Relaxed structures from a DFT study of interstitial H in amorphous In-Ga oxide (In:Ga = 2:1)

They can include metastable forms and reference structures, such as a clean host or a free molecule. Learned potentials proposed many of the starting structures, and made any amorphous part.

A periodic cell (Ga24HIn48O108, charge -1), relaxed in r2SCAN:
181
Lattice="13.2815 0 0 0 13.2815 0 0 0 13.2815" pbc="T T T"
O 0.699 13.178 0.002
O 10.105 8.41 0.111
O 12.749 9.177 0.126
Ga 7.041 12.037 0.103
O 3.303 0.666 0.161
O 5.441 3.918 0.21
O 8.314 4.902 0.154
O 8.807 12.665 0.181
In 8.665 1.483 0.258
Ga 1.771 1.739 0.299
In 9.951 6.251 0.284
In 0.135 11.136 0.283
In 3.617 12 0.374
In 4.992 1.859 0.548
In 3.268 4.935 0.6
O 7.034 7.602 0.599
In 12.069 0.807 0.701
O 0.074 2.494 0.689
Ga 12.657 4.22 0.666
O 4.424 6.696 0.743
In 3.317 8.694 0.664
O 2.183 10.661 0.958
O 2.882 2.958 1.235
O 5.495 12.095 1.17
Ga 6.99 4.298 1.255
O 11.613 12.094 1.314
O 10.407 1.743 1.437
O 12.321 6.811 1.46
In 8.526 8.728 1.537
O 7.672 10.665 1.547
O 7.509 2.552 1.633
O 4.844 9.234 1.901
In 11.812 8.797 1.97
In 9.584 11.721 1.952
O 11.804 4.262 2.308
O 9.677 6.79 2.32
In 5.661 7.328 2.389
O 2.128 8.194 2.402
O 2.522 5.189 2.497
O 13.168 10.482 2.526
O 5.152 1.474 2.568
O 6.719 5.422 2.69
O 10.067 9.729 2.705
In 5.859 10.805 2.79
O 12.627 0.751 2.979
Ga 2.578 3.32 3.128
In 1.901 10.211 3.06
Ga 12.434 12.115 3.229
O 8.599 13.031 3.16
In 7.141 1.25 3.268
O 2.369 1.322 3.334
In 11.068 2.544 3.281
In 11.549 6.03 3.353
Ga 2.619 6.756 3.429
O 7.294 8.253 3.396
O 3.615 11.41 3.598
In 4.056 0.16 3.712
In 8.292 6.371 3.832
O 4.388 6.908 4.013
O 11.96 8.025 4.02
O 6.12 12.68 4.048
O 0.973 3.378 4.064
Ga 0.781 1.06 4.183
O 10.882 11.77 4.189
O 9.145 2.053 4.318
O 9.741 4.837 4.341
O 3.935 3.765 4.401
O 0.682 12.328 4.38
O 1.438 6.478 4.811
O 5.844 10.116 4.795
In 9.614 0.029 4.942
O 6.563 2.429 4.899
In 10.681 9.637 4.866
O 1.917 9.694 5.083
Ga 7.385 8.959 5.197
Ga 0.83 4.742 5.261
H 10.035 5.014 5.264
O 12.329 5.345 5.294
In 5.05 5.426 5.303
O 9.05 7.835 5.316
Ga 4.825 2.518 5.413
In 8.2 3.533 5.423
O 7.19 5.446 5.527
O 8.236 10.638 5.504
Ga 6.718 11.819 5.549
In 0.314 8.115 5.583
O 4.207 0.852 5.71
In 3.805 10.657 5.66
Ga 11.899 2.196 5.768
O 12.678 9.99 5.763
Ga 0.781 11.153 5.855
O 0.342 1.384 5.962
O 10.881 0.741 6.401
O 8.127 12.909 6.509
O 2.276 11.906 6.716
O 6.834 8.216 6.835
O 5.003 3.668 6.866
O 3.837 6.073 6.879
O 10.329 10.076 6.913
O 5.389 11.708 6.888
O 1.311 4.295 6.987
O 9.823 5.169 6.985
Ga 11.606 5.702 6.966
O 11.964 7.553 6.975
O 4.164 9.156 6.969
In 8.345 6.747 7.13
O 11.681 3.386 7.246
Ga 8.909 11.166 7.287
O 1.419 7.905 7.449
O 8.332 2.897 7.466
Ga 3.229 7.702 7.454
In 1.277 0.335 7.564
In 4.657 0.213 7.723
In 3.22 4.331 7.922
O 13.103 12.014 7.925
Ga 11.001 8.801 7.986
O 2.963 1.416 8.109
Ga 9.991 3.516 8.127
In 5.886 9.647 8.081
In 11.512 0.109 8.277
In 8.356 0.798 8.323
O 6.226 1.425 8.501
In 6.462 3.605 8.46
O 7.688 10.618 8.539
In 0.093 3.444 8.557
O 7.275 5.614 8.575
O 9.639 7.699 8.587
O 9.772 12.261 8.633
O 12.362 5.574 8.682
O 13.18 1.33 8.916
O 10.228 1.715 8.989
In 0.134 7.376 8.996
O 3.993 7.592 9.17
O 12.317 9.196 9.25
O 4.749 4.56 9.428
O 2.043 3.511 9.475
In 5.692 6.531 9.522
O 4.862 10.464 9.645
In 0.295 10.92 9.656
O 9.952 4.187 9.856
O 4.298 13.126 9.887
O 2.137 10.033 9.975
O 6.654 8.415 10.109
O 7.878 0.098 10.244
In 2.922 1.553 10.207
O 1.499 6.497 10.256
In 8.469 11.434 10.338
Ga 3.369 11.488 10.278
O 1.601 12.72 10.328
In 8.648 8.022 10.376
O 6.795 3.276 10.597
O 12.68 3.786 10.609
In 11.354 5.541 10.68
In 2.802 8.14 10.736
In 6.144 1.073 10.752
O 9.651 9.795 10.778
In 10.999 2.403 10.869
In 1.434 4.534 11.187
Ga 5.059 4.095 11.344
O 12.251 7.349 11.272
Ga 5.553 9.923 11.258
Ga 0.427 0.414 11.416
O 4.507 2.262 11.397
In 8.337 4.416 11.393
O 9.377 6.354 11.367
O 6.141 5.781 11.477
O 12.626 11.062 11.515
O 11.94 0.789 11.741
O 1.504 1.972 11.693
In 11.406 9.287 11.743
O 3.396 4.857 11.85
O 9.275 2.566 11.941
O 6.983 10.932 11.855
O 4.686 8.436 12.014
O 4.014 10.997 11.954
O 1.979 8.021 12.596
Ga 5.754 7.059 12.722
O 6.545 0.706 12.824
O 11.346 4.885 12.775
In 0.189 7.143 13.032
O 0.884 5.119 13.173

A periodic cell (Ga24HIn48O108, charge -1), relaxed in HSE06:
181
Lattice="13.2815 0 0 0 13.2815 0 0 0 13.2815" pbc="T T T"
O 0.691 13.153 0.018
O 8.288 4.877 0.122
O 10.066 8.382 0.104
O 12.712 9.18 0.149
Ga 7.033 12.052 0.089
O 3.298 0.671 0.204
O 5.428 3.886 0.229
O 8.788 12.691 0.211
In 8.701 1.496 0.272
Ga 1.779 1.765 0.297
In 9.879 6.25 0.266
In 0.127 11.121 0.288
In 3.612 12.004 0.35
In 5.007 1.831 0.553
In 3.316 4.913 0.615
O 7.045 7.605 0.59
In 12.084 0.806 0.711
O 0.07 2.499 0.664
Ga 12.647 4.229 0.663
O 4.434 6.694 0.739
In 3.321 8.68 0.668
O 2.193 10.664 0.946
O 5.486 12.067 1.148
Ga 6.985 4.279 1.249
O 2.869 2.963 1.259
O 11.602 12.1 1.326
O 10.435 1.746 1.449
O 12.411 6.848 1.538
In 8.527 8.737 1.543
O 7.521 2.538 1.627
O 7.68 10.667 1.554
O 4.854 9.225 1.891
In 11.833 8.799 2.007
In 9.575 11.727 1.956
O 11.811 4.269 2.311
O 9.69 6.768 2.315
In 5.672 7.326 2.382
O 2.159 8.21 2.409
O 2.55 5.199 2.491
O 13.187 10.489 2.52
O 5.18 1.442 2.558
O 6.742 5.431 2.66
O 10.083 9.739 2.698
In 5.856 10.801 2.777
O 12.658 0.745 2.965
In 1.923 10.219 3.04
Ga 2.582 3.335 3.148
Ga 12.436 12.121 3.211
O 8.621 13.037 3.178
In 7.159 1.246 3.273
In 11.092 2.555 3.29
In 11.552 6.037 3.349
O 2.396 1.338 3.385
Ga 2.628 6.761 3.425
O 7.302 8.246 3.383
O 3.615 11.425 3.608
In 4.076 0.165 3.722
In 8.293 6.366 3.825
O 4.402 6.894 3.999
O 6.133 12.668 4.035
O 0.991 3.411 4.083
O 11.939 8.041 4.051
Ga 0.798 1.029 4.182
O 10.902 11.782 4.203
O 9.149 2.059 4.321
O 3.963 3.773 4.398
O 9.729 4.845 4.361
O 0.693 12.317 4.352
O 1.438 6.498 4.801
O 5.842 10.113 4.777
In 9.628 0.048 4.947
O 6.57 2.43 4.889
In 10.721 9.677 4.864
O 1.933 9.694 5.054
Ga 7.382 8.95 5.194
Ga 0.828 4.767 5.27
H 10.018 5.032 5.279
In 5.045 5.433 5.308
O 12.329 5.368 5.295
O 9.008 7.802 5.32
Ga 4.84 2.528 5.417
In 8.198 3.53 5.421
O 7.171 5.428 5.509
O 8.22 10.629 5.515
Ga 6.718 11.812 5.539
In 0.314 8.114 5.59
O 4.242 0.858 5.712
In 3.813 10.652 5.655
Ga 11.912 2.191 5.77
O 12.705 9.994 5.781
Ga 0.817 11.138 5.804
O 0.344 1.361 5.949
O 10.891 0.741 6.404
O 8.14 12.905 6.503
O 2.255 11.903 6.707
O 6.82 8.225 6.837
O 4.985 3.664 6.879
O 3.835 6.078 6.877
O 10.326 10.063 6.896
O 5.383 11.718 6.872
O 1.308 4.318 6.998
O 9.818 5.178 6.999
Ga 11.599 5.697 6.97
O 11.975 7.545 6.983
O 4.155 9.169 6.98
In 8.325 6.747 7.123
O 11.678 3.396 7.242
Ga 8.909 11.161 7.278
O 1.427 7.892 7.439
O 8.329 2.903 7.465
Ga 3.237 7.705 7.466
In 1.244 0.317 7.57
In 4.651 0.222 7.717
In 3.215 4.35 7.925
Ga 11.001 8.794 7.976
O 13.078 12.031 8.006
O 2.932 1.379 8.112
Ga 9.989 3.519 8.124
In 5.885 9.659 8.07
In 11.497 0.113 8.279
In 8.347 0.795 8.312
O 6.222 1.431 8.492
In 6.452 3.61 8.455
O 7.238 5.62 8.547
O 7.687 10.612 8.527
In 0.09 3.457 8.558
O 9.614 7.722 8.567
O 9.764 12.256 8.625
O 12.352 5.58 8.693
O 13.156 1.362 8.874
O 10.212 1.709 8.986
In 0.134 7.371 8.969
O 3.976 7.572 9.188
O 12.324 9.174 9.235
O 4.743 4.565 9.424
O 2.036 3.53 9.478
In 5.688 6.535 9.535
O 4.863 10.448 9.641
In 0.279 10.903 9.685
O 9.975 4.173 9.861
O 4.288 13.12 9.861
O 2.132 10.035 9.976
O 6.661 8.399 10.133
O 7.853 0.077 10.212
In 2.914 1.554 10.192
O 1.477 6.528 10.266
In 8.457 11.422 10.316
Ga 3.369 11.486 10.262
O 1.589 12.704 10.345
In 8.652 8.017 10.364
O 6.799 3.286 10.585
O 12.679 3.793 10.616
In 6.141 1.071 10.736
In 11.357 5.539 10.703
In 2.789 8.156 10.744
In 11.02 2.383 10.848
O 9.638 9.79 10.791
In 1.431 4.571 11.18
Ga 5.043 4.091 11.325
O 9.353 6.335 11.34
O 12.222 7.35 11.309
Ga 5.551 9.931 11.259
O 4.512 2.255 11.355
In 8.361 4.377 11.377
Ga 0.445 0.392 11.451
O 6.09 5.783 11.482
O 12.613 11.022 11.532
O 11.96 0.79 11.743
O 1.522 1.94 11.693
In 11.376 9.271 11.774
O 6.985 10.942 11.846
O 9.31 2.548 11.943
O 3.379 4.817 11.873
O 4.022 11.023 11.935
O 4.679 8.454 12.022
O 1.969 8.035 12.604
Ga 5.756 7.077 12.719
O 6.529 0.7 12.802
O 11.325 4.928 12.804
In 0.178 7.154 13.05
O 0.851 5.131 13.151

A periodic cell (Ga24In48O108), relaxed in r2SCAN:
180
Lattice="13.2815 0 0 0 13.2815 0 0 0 13.2815" pbc="T T T"
O 0.495 13.167 0.002
In 8.58 1.411 0.147
O 10.093 8.455 0.136
O 12.734 9.097 0.119
O 5.643 3.796 0.163
O 8.394 4.873 0.2
Ga 7.034 11.949 0.174
O 3.193 0.624 0.252
Ga 1.782 1.821 0.273
In 9.984 6.281 0.276
In 0.02 11.089 0.337
O 8.773 12.618 0.28
In 3.592 11.96 0.419
In 4.883 1.864 0.494
In 3.068 5.079 0.568
O 7.011 7.621 0.582
O 0.104 2.504 0.728
Ga 12.594 4.217 0.684
O 4.407 6.674 0.738
In 3.263 8.69 0.666
O 2.111 10.65 0.946
In 12.166 0.84 1.108
O 10.42 1.833 1.092
O 2.956 3.036 1.154
O 5.472 12.108 1.193
Ga 7.053 4.285 1.293
O 12.196 6.686 1.392
O 11.58 12.126 1.433
In 8.487 8.742 1.559
O 7.646 10.696 1.663
O 4.822 9.231 1.849
O 7.926 2.662 1.881
In 11.717 8.702 1.952
In 9.559 11.752 2.11
O 11.731 4.162 2.313
O 9.633 6.89 2.287
In 5.63 7.324 2.374
O 2.101 8.196 2.403
O 5.165 1.497 2.539
O 2.567 5.209 2.546
O 13.061 10.36 2.479
O 6.654 5.432 2.667
O 10.025 9.732 2.737
In 10.059 2.95 2.786
In 5.784 10.778 2.814
Ga 2.761 3.36 3.099
In 1.823 10.247 3.061
O 8.851 0.104 3.193
O 12.598 0.714 3.157
In 7.086 1.174 3.225
O 2.41 1.389 3.259
Ga 12.459 12.024 3.32
In 11.403 5.937 3.379
O 7.248 8.247 3.399
Ga 2.627 6.802 3.464
O 3.644 11.417 3.578
In 4.037 0.173 3.724
In 8.252 6.357 3.799
O 9.555 4.716 3.934
Ga 0.747 1.493 4.016
O 1.055 3.406 3.987
O 4.387 6.956 4.041
O 11.908 7.94 3.995
O 6.2 12.649 4.01
O 10.863 11.737 4.227
O 0.825 12.03 4.203
O 4.141 3.736 4.336
O 9.962 2.206 4.757
O 1.426 6.445 4.803
O 5.824 10.104 4.809
O 6.918 2.452 4.863
In 10.629 9.565 4.876
O 1.974 9.549 5.047
In 9.814 0.117 5.054
Ga 0.804 4.735 5.232
O 12.3 5.268 5.238
Ga 7.368 8.945 5.195
Ga 5.141 2.542 5.348
In 5.105 5.461 5.295
O 9.043 7.837 5.298
In 8.541 3.665 5.506
O 7.216 5.473 5.534
O 8.226 10.615 5.509
In 0.257 8.033 5.554
In 3.833 10.578 5.634
Ga 6.753 11.821 5.561
O 4.419 0.911 5.659
Ga 0.85 10.991 5.748
O 0.418 1.281 5.789
O 12.678 9.924 5.775
O 8.199 12.9 6.519
Ga 12.128 1.792 6.58
O 11.035 0.375 6.69
O 2.249 11.808 6.666
O 5.096 3.651 6.834
O 6.798 8.197 6.821
O 1.342 4.252 6.926
Ga 11.487 5.627 6.862
O 3.835 6.025 6.858
O 11.891 7.481 6.912
O 10.329 10.057 6.925
O 5.387 11.709 6.861
O 9.71 5.1 6.958
O 4.13 9.136 7.023
In 8.3 6.732 7.109
O 11.609 3.443 7.208
Ga 8.925 11.161 7.304
Ga 3.208 7.649 7.442
O 1.394 7.84 7.418
In 1.293 0.222 7.474
O 8.325 2.856 7.502
In 4.703 0.215 7.708
In 3.27 4.25 7.873
Ga 10.98 8.746 7.964
O 2.949 1.318 8.073
In 5.87 9.618 8.097
Ga 9.951 3.497 8.181
O 13.131 12.047 8.192
O 13.077 1.515 8.301
In 8.369 0.763 8.371
O 6.244 1.407 8.523
In 0.105 3.604 8.544
In 6.497 3.589 8.469
O 7.658 10.602 8.518
O 12.291 5.549 8.618
O 7.275 5.612 8.611
O 9.621 7.644 8.566
O 9.715 12.191 8.759
In 11.513 13.251 8.797
In 0.109 7.315 8.947
O 10.208 1.721 9.008
O 3.938 7.509 9.171
O 12.312 9.121 9.22
O 2.056 3.46 9.443
O 4.745 4.496 9.426
In 5.657 6.486 9.526
O 4.855 10.462 9.664
In 0.317 10.789 9.733
O 9.931 4.196 9.885
O 4.342 13.123 9.895
O 6.609 8.393 10.092
O 2.16 9.974 10.075
In 2.911 1.49 10.187
O 1.434 6.426 10.248
O 7.857 0.069 10.311
In 8.603 7.976 10.335
Ga 3.381 11.489 10.316
In 8.403 11.377 10.351
O 1.697 12.71 10.39
O 6.779 3.255 10.619
O 12.683 3.768 10.591
In 11.325 5.539 10.665
In 6.125 1.053 10.766
In 2.776 8.048 10.754
O 9.61 9.738 10.76
O 12.018 0.586 10.88
In 10.99 2.419 10.901
In 1.448 4.474 11.173
O 12.207 7.322 11.271
Ga 5.525 9.894 11.277
O 4.466 2.216 11.443
Ga 5.083 4.05 11.379
In 8.306 4.426 11.426
O 9.356 6.359 11.389
Ga 0.44 0.305 11.461
O 6.136 5.763 11.488
O 12.59 11.006 11.549
O 1.461 1.936 11.681
In 11.345 9.25 11.761
O 9.216 2.521 11.865
O 3.404 4.811 11.86
O 6.97 10.873 11.912
O 4.643 8.409 12.006
O 4.034 11.005 11.989
O 2.013 7.797 12.637
O 11.314 4.813 12.738
Ga 5.732 7.049 12.723
O 6.546 0.75 12.89
In 0.135 7.102 13.015
O 0.861 5.072 13.176
